Relaxed structures from a DFT study of N2O adsorbed on fluorinated α-Al2O3(0001), with 15.3 bridging F per nm²

They can include metastable forms and reference structures, such as a clean host or a free molecule. Learned potentials proposed many of the starting structures, and made any amorphous part.

The free adsorbate (N2O), relaxed in r2SCAN+rVV10:
3
N2O
N 1.138 -0.098 0.064
N 0.018 -0.002 0.001
O -1.155 0.099 -0.065

A slab (Al42F42N2O43), relaxed in r2SCAN+rVV10 with the first 28 atoms held:
129
Lattice="12.5758 0 0 -6.2879 10.891 0 0 0 23" pbc="T T F"
F 10.91 0.639 5
F 1.387 1.123 5.001
F 3.873 1.349 5.001
F 6.419 2.195 5.001
F 9.472 2.679 5
F -0.618 2.905 5
F 1.928 3.751 5
F 4.981 4.235 5
F 7.466 4.461 5
F -2.563 5.307 5
F 0.489 5.791 5
F 2.975 6.017 5
F 5.521 6.863 5
F -4.002 7.347 5
F -1.516 7.573 5
F 1.03 8.419 5.001
F 4.082 8.903 5
F 6.568 9.129 5
F -3.462 9.975 5
F -0.409 10.459 5
F 2.077 10.684 5
Al 5.391 1.038 5.824
Al 0.899 2.593 5.824
Al 8.984 4.149 5.824
Al 4.492 5.705 5.824
Al 0.001 7.261 5.824
Al -4.49 8.817 5.824
Al 3.594 10.373 5.824
Al 2.696 0.519 6.153
Al 10.78 2.075 6.152
Al 6.289 3.631 6.153
Al 1.797 5.186 6.152
Al -2.694 6.742 6.152
Al 5.391 8.298 6.152
Al 0.899 9.854 6.152
O 4.28 0.076 7.066
O 6.778 0.556 7.066
O 9.605 0.924 7.066
O -0.212 1.632 7.066
O 2.287 2.112 7.066
O 5.113 2.48 7.066
O 7.873 3.188 7.066
O 10.371 3.668 7.066
O 0.622 4.036 7.065
O 3.381 4.744 7.066
O 5.88 5.224 7.066
O 8.707 5.591 7.066
O -1.11 6.3 7.066
O 1.389 6.78 7.066
O 4.215 7.148 7.066
O 6.975 7.856 7.065
O -3.103 8.335 7.066
O -0.276 8.704 7.066
O 2.483 9.412 7.066
O 4.982 9.892 7.066
O -4.768 10.259 7.066
Al 0.001 0 7.881
Al 8.086 1.556 7.88
Al 3.594 3.112 7.881
Al -0.897 4.668 7.88
Al 7.187 6.224 7.881
Al 2.696 7.779 7.882
Al -1.796 9.335 7.881
Al 5.39 1.038 8.426
Al 0.899 2.593 8.425
Al 8.983 4.15 8.426
Al 4.492 5.705 8.426
Al 0.001 7.261 8.425
Al -4.491 8.817 8.426
Al 3.595 10.372 8.425
O 8.362 0.114 9.24
O 11.188 0.483 9.242
O 1.113 0.961 9.242
O 3.87 1.669 9.242
O 6.697 2.038 9.242
O 9.197 2.518 9.242
O -0.621 3.224 9.241
O 2.205 3.594 9.241
O 4.705 4.073 9.242
O 7.463 4.78 9.242
O -2.285 5.151 9.242
O 0.214 5.628 9.24
O 2.972 6.336 9.242
O 5.799 6.706 9.242
O 8.298 7.184 9.24
O -1.519 7.892 9.242
O 1.307 8.262 9.241
O 3.807 8.741 9.242
O 6.565 9.448 9.242
O -3.184 9.819 9.241
O -0.684 10.296 9.242
Al 2.696 0.519 10.163
Al 10.78 2.075 10.163
Al 6.288 3.631 10.163
Al 1.797 5.186 10.16
Al -2.695 6.743 10.163
Al 5.39 8.298 10.164
Al 0.901 9.855 10.156
Al 0.001 0 10.477
Al 8.085 1.557 10.476
Al 3.594 3.112 10.476
Al -0.898 4.668 10.475
Al 7.187 6.224 10.477
Al 2.696 7.78 10.479
Al -1.799 9.335 10.477
F 7.056 0.4 11.309
F 9.599 1.243 11.31
F -0.485 1.469 11.31
F 2.565 1.957 11.311
F 5.108 2.799 11.311
F 7.599 3.024 11.311
F -1.926 3.514 11.311
F 0.616 4.355 11.31
F 3.107 4.581 11.31
F 6.158 5.069 11.31
F 8.703 5.908 11.309
F -1.379 6.138 11.312
F 1.661 6.624 11.305
F 4.21 7.465 11.311
F 6.702 7.692 11.31
F -2.832 8.18 11.304
F -0.279 9.02 11.308
F 2.209 9.251 11.307
F 5.259 9.736 11.31
F -4.772 10.578 11.31
F -2.281 10.804 11.311
O -1.283 8.139 13.905
N 1.008 7.911 14.015
N -0.11 8.021 13.961

A slab (Al42F42N2O43), relaxed in r2SCAN+rVV10 with the first 28 atoms held:
129
Lattice="12.5758 0 0 -6.2879 10.891 0 0 0 23" pbc="T T F"
F 10.91 0.639 5
F 1.387 1.123 5.001
F 3.873 1.349 5.001
F 6.419 2.195 5.001
F 9.472 2.679 5
F -0.618 2.905 5
F 1.928 3.751 5
F 4.981 4.235 5
F 7.466 4.461 5
F -2.563 5.307 5
F 0.489 5.791 5
F 2.975 6.017 5
F 5.521 6.863 5
F -4.002 7.347 5
F -1.516 7.573 5
F 1.03 8.419 5.001
F 4.082 8.903 5
F 6.568 9.129 5
F -3.462 9.975 5
F -0.409 10.459 5
F 2.077 10.684 5
Al 5.391 1.038 5.824
Al 0.899 2.593 5.824
Al 8.984 4.149 5.824
Al 4.492 5.705 5.824
Al 0.001 7.261 5.824
Al -4.49 8.817 5.824
Al 3.594 10.373 5.824
Al 2.696 0.519 6.153
Al 10.78 2.075 6.152
Al 6.289 3.631 6.153
Al 1.797 5.186 6.152
Al -2.694 6.742 6.152
Al 5.391 8.298 6.152
Al 0.899 9.854 6.152
O 4.28 0.076 7.066
O 6.778 0.556 7.066
O 9.605 0.924 7.066
O -0.212 1.632 7.066
O 2.287 2.112 7.066
O 5.113 2.48 7.066
O 7.873 3.188 7.066
O 10.372 3.668 7.066
O 0.622 4.036 7.066
O 3.381 4.744 7.066
O 5.88 5.224 7.066
O 8.707 5.591 7.066
O -1.11 6.3 7.066
O 1.388 6.78 7.065
O 4.215 7.147 7.065
O 6.975 7.856 7.066
O -3.103 8.335 7.066
O -0.276 8.703 7.066
O 2.483 9.412 7.066
O 4.982 9.892 7.066
O -4.768 10.259 7.066
Al 0.001 0 7.881
Al 8.085 1.556 7.881
Al 3.594 3.112 7.882
Al -0.897 4.668 7.881
Al 7.187 6.224 7.881
Al 2.696 7.78 7.88
Al -1.796 9.335 7.881
Al 5.39 1.037 8.425
Al 0.9 2.593 8.426
Al 8.984 4.149 8.425
Al 4.492 5.705 8.425
Al 0 7.262 8.425
Al -4.491 8.817 8.426
Al 3.594 10.373 8.425
O 8.362 0.113 9.242
O 11.189 0.483 9.241
O 1.112 0.961 9.242
O 3.87 1.668 9.242
O 6.698 2.038 9.239
O 9.198 2.517 9.242
O -0.62 3.225 9.242
O 2.206 3.594 9.242
O 4.706 4.073 9.241
O 7.463 4.78 9.242
O -2.285 5.15 9.242
O 0.214 5.63 9.241
O 2.971 6.337 9.239
O 5.799 6.705 9.242
O 8.299 7.184 9.242
O -1.52 7.892 9.242
O 1.307 8.262 9.242
O 3.807 8.741 9.241
O 6.565 9.448 9.242
O -3.184 9.817 9.242
O -0.684 10.296 9.242
Al 2.695 0.518 10.164
Al 10.781 2.075 10.163
Al 6.29 3.629 10.157
Al 1.797 5.188 10.157
Al -2.694 6.742 10.163
Al 5.39 8.298 10.164
Al 0.899 9.854 10.163
Al 0.001 0 10.477
Al 8.086 1.556 10.476
Al 3.595 3.109 10.478
Al -0.897 4.668 10.476
Al 7.186 6.224 10.477
Al 2.696 7.781 10.476
Al -1.796 9.335 10.477
F 7.056 0.402 11.31
F 9.6 1.243 11.31
F -0.485 1.469 11.31
F 2.564 1.957 11.31
F 5.113 2.797 11.305
F 7.6 3.025 11.308
F -1.925 3.513 11.311
F 0.62 4.356 11.309
F 3.113 4.587 11.306
F 6.157 5.066 11.312
F 8.701 5.909 11.31
F -1.383 6.136 11.31
F 1.669 6.624 11.311
F 4.21 7.465 11.306
F 6.701 7.692 11.311
F -2.825 8.18 11.31
F -0.281 9.022 11.31
F 2.21 9.249 11.31
F 5.259 9.736 11.31
F -4.772 10.577 11.31
F -2.282 10.804 11.31
O 3.943 3.632 13.932
N 4.266 4.767 13.95
N 4.574 5.849 13.967

A slab (Al42F42N2O43), relaxed in r2SCAN+rVV10 with the first 28 atoms held:
129
Lattice="12.5758 0 0 -6.2879 10.891 0 0 0 23" pbc="T T F"
F 10.91 0.639 5
F 1.387 1.123 5.001
F 3.873 1.349 5.001
F 6.419 2.195 5.001
F 9.472 2.679 5
F -0.618 2.905 5
F 1.928 3.751 5
F 4.981 4.235 5
F 7.466 4.461 5
F -2.563 5.307 5
F 0.489 5.791 5
F 2.975 6.017 5
F 5.521 6.863 5
F -4.002 7.347 5
F -1.516 7.573 5
F 1.03 8.419 5.001
F 4.082 8.903 5
F 6.568 9.129 5
F -3.462 9.975 5
F -0.409 10.459 5
F 2.077 10.684 5
Al 5.391 1.038 5.824
Al 0.899 2.593 5.824
Al 8.984 4.149 5.824
Al 4.492 5.705 5.824
Al 0.001 7.261 5.824
Al -4.49 8.817 5.824
Al 3.594 10.373 5.824
Al 2.696 0.519 6.153
Al 10.78 2.075 6.152
Al 6.289 3.631 6.153
Al 1.797 5.186 6.152
Al -2.694 6.742 6.152
Al 5.39 8.298 6.152
Al 0.899 9.854 6.152
O 4.28 0.076 7.066
O 6.778 0.556 7.066
O 9.605 0.924 7.065
O -0.212 1.632 7.065
O 2.287 2.112 7.066
O 5.113 2.48 7.066
O 7.873 3.188 7.066
O 10.371 3.668 7.066
O 0.622 4.036 7.066
O 3.382 4.744 7.066
O 5.88 5.223 7.066
O 8.707 5.592 7.066
O -1.11 6.3 7.066
O 1.389 6.779 7.066
O 4.215 7.147 7.066
O 6.975 7.856 7.066
O -3.103 8.336 7.066
O -0.276 8.703 7.066
O 2.483 9.411 7.066
O 4.982 9.891 7.066
O -4.767 10.259 7.066
Al 0.001 0 7.881
Al 8.086 1.556 7.881
Al 3.594 3.112 7.881
Al -0.897 4.668 7.881
Al 7.187 6.224 7.88
Al 2.696 7.779 7.881
Al -1.795 9.335 7.881
Al 5.391 1.037 8.425
Al 0.899 2.594 8.425
Al 8.984 4.149 8.425
Al 4.492 5.705 8.426
Al 0.001 7.261 8.426
Al -4.491 8.817 8.426
Al 3.594 10.372 8.425
O 8.362 0.113 9.24
O 11.188 0.482 9.242
O 1.111 0.96 9.239
O 3.871 1.668 9.242
O 6.697 2.039 9.24
O 9.197 2.517 9.242
O -0.621 3.224 9.242
O 2.206 3.595 9.241
O 4.705 4.072 9.243
O 7.464 4.78 9.242
O -2.286 5.15 9.242
O 0.214 5.629 9.242
O 2.972 6.336 9.242
O 5.799 6.705 9.242
O 8.299 7.185 9.242
O -1.52 7.892 9.242
O 1.307 8.262 9.241
O 3.807 8.74 9.242
O 6.565 9.447 9.242
O -3.184 9.818 9.243
O -0.685 10.296 9.241
Al 2.693 0.519 10.16
Al 10.78 2.074 10.163
Al 6.29 3.63 10.159
Al 1.797 5.187 10.163
Al -2.694 6.743 10.163
Al 5.39 8.298 10.163
Al 0.899 9.853 10.162
Al 0 -0.001 10.476
Al 8.086 1.555 10.477
Al 3.59 3.112 10.478
Al -0.898 4.668 10.476
Al 7.187 6.223 10.476
Al 2.695 7.78 10.476
Al -1.795 9.336 10.476
F 7.053 0.4 11.303
F 9.6 1.242 11.31
F -0.485 1.468 11.31
F 2.554 1.956 11.299
F 5.109 2.793 11.31
F 7.596 3.023 11.312
F -1.926 3.513 11.311
F 0.617 4.354 11.31
F 3.108 4.58 11.311
F 6.158 5.066 11.31
F 8.701 5.911 11.311
F -1.384 6.136 11.311
F 1.666 6.625 11.31
F 4.21 7.465 11.31
F 6.701 7.691 11.311
F -2.824 8.182 11.312
F -0.282 9.023 11.311
F 2.21 9.248 11.309
F 5.26 9.736 11.311
F -4.772 10.575 11.309
F -2.28 10.807 11.315
O 3.891 2.131 13.906
N 5.938 1.077 14.012
N 4.939 1.592 13.959

A slab (Al42F42N2O43), relaxed in r2SCAN+rVV10 with the first 28 atoms held:
129
Lattice="12.5758 0 0 -6.2879 10.891 0 0 0 23" pbc="T T F"
F 10.91 0.639 5
F 1.387 1.123 5.001
F 3.873 1.349 5.001
F 6.419 2.195 5.001
F 9.472 2.679 5
F -0.618 2.905 5
F 1.928 3.751 5
F 4.981 4.235 5
F 7.466 4.461 5
F -2.563 5.307 5
F 0.489 5.791 5
F 2.975 6.017 5
F 5.521 6.863 5
F -4.002 7.347 5
F -1.516 7.573 5
F 1.03 8.419 5.001
F 4.082 8.903 5
F 6.568 9.129 5
F -3.462 9.975 5
F -0.409 10.459 5
F 2.077 10.684 5
Al 5.391 1.038 5.824
Al 0.899 2.593 5.824
Al 8.984 4.149 5.824
Al 4.492 5.705 5.824
Al 0.001 7.261 5.824
Al -4.49 8.817 5.824
Al 3.594 10.373 5.824
Al 2.696 0.519 6.153
Al 10.78 2.075 6.152
Al 6.289 3.631 6.152
Al 1.797 5.186 6.152
Al -2.694 6.742 6.152
Al 5.391 8.298 6.152
Al 0.899 9.854 6.153
O 4.28 0.076 7.066
O 6.778 0.556 7.066
O 9.605 0.924 7.066
O -0.212 1.632 7.066
O 2.287 2.112 7.066
O 5.114 2.48 7.066
O 7.873 3.188 7.065
O 10.371 3.668 7.066
O 0.622 4.036 7.066
O 3.382 4.744 7.065
O 5.88 5.224 7.066
O 8.707 5.592 7.066
O -1.109 6.3 7.066
O 1.389 6.779 7.066
O 4.215 7.148 7.066
O 6.975 7.856 7.066
O -3.103 8.336 7.066
O -0.276 8.703 7.066
O 2.483 9.412 7.066
O 4.982 9.892 7.066
O -4.768 10.259 7.066
Al 0.001 0 7.881
Al 8.085 1.556 7.881
Al 3.594 3.112 7.88
Al -0.898 4.668 7.882
Al 7.187 6.224 7.881
Al 2.696 7.779 7.881
Al -1.796 9.335 7.882
Al 5.39 1.037 8.426
Al 0.899 2.593 8.425
Al 8.983 4.15 8.425
Al 4.493 5.705 8.425
Al 0 7.26 8.426
Al -4.491 8.817 8.426
Al 3.594 10.372 8.426
O 8.361 0.112 9.242
O 11.188 0.483 9.243
O 1.112 0.962 9.243
O 3.87 1.669 9.241
O 6.697 2.038 9.242
O 9.195 2.516 9.239
O -0.621 3.224 9.242
O 2.207 3.595 9.24
O 4.706 4.073 9.242
O 7.463 4.781 9.242
O -2.285 5.151 9.241
O 0.214 5.628 9.244
O 2.973 6.336 9.242
O 5.799 6.707 9.242
O 8.299 7.185 9.242
O -1.519 7.892 9.242
O 1.308 8.261 9.242
O 3.807 8.741 9.243
O 6.565 9.448 9.242
O -3.184 9.818 9.242
O -0.684 10.296 9.242
Al 2.696 0.519 10.164
Al 10.777 2.075 10.158
Al 6.289 3.631 10.163
Al 1.798 5.186 10.16
Al -2.694 6.742 10.164
Al 5.39 8.299 10.164
Al 0.899 9.853 10.163
Al 0.002 0.001 10.477
Al 8.084 1.555 10.476
Al 3.596 3.112 10.475
Al -0.899 4.667 10.479
Al 7.187 6.224 10.477
Al 2.695 7.779 10.477
Al -1.796 9.336 10.478
F 7.056 0.4 11.311
F 9.6 1.241 11.309
F -0.487 1.472 11.314
F 2.563 1.96 11.306
F 5.109 2.799 11.311
F 7.6 3.024 11.31
F -1.937 3.512 11.3
F 0.619 4.347 11.309
F 3.107 4.579 11.312
F 6.159 5.069 11.311
F 8.702 5.91 11.31
F -1.383 6.135 11.312
F 1.667 6.622 11.311
F 4.21 7.466 11.312
F 6.701 7.693 11.311
F -2.825 8.18 11.311
F -0.281 9.021 11.311
F 2.209 9.247 11.312
F 5.26 9.738 11.312
F -4.773 10.579 11.311
F -2.281 10.805 11.31
N 0.299 2.714 13.948
O -0.572 3.508 13.913
N 1.129 1.954 13.985
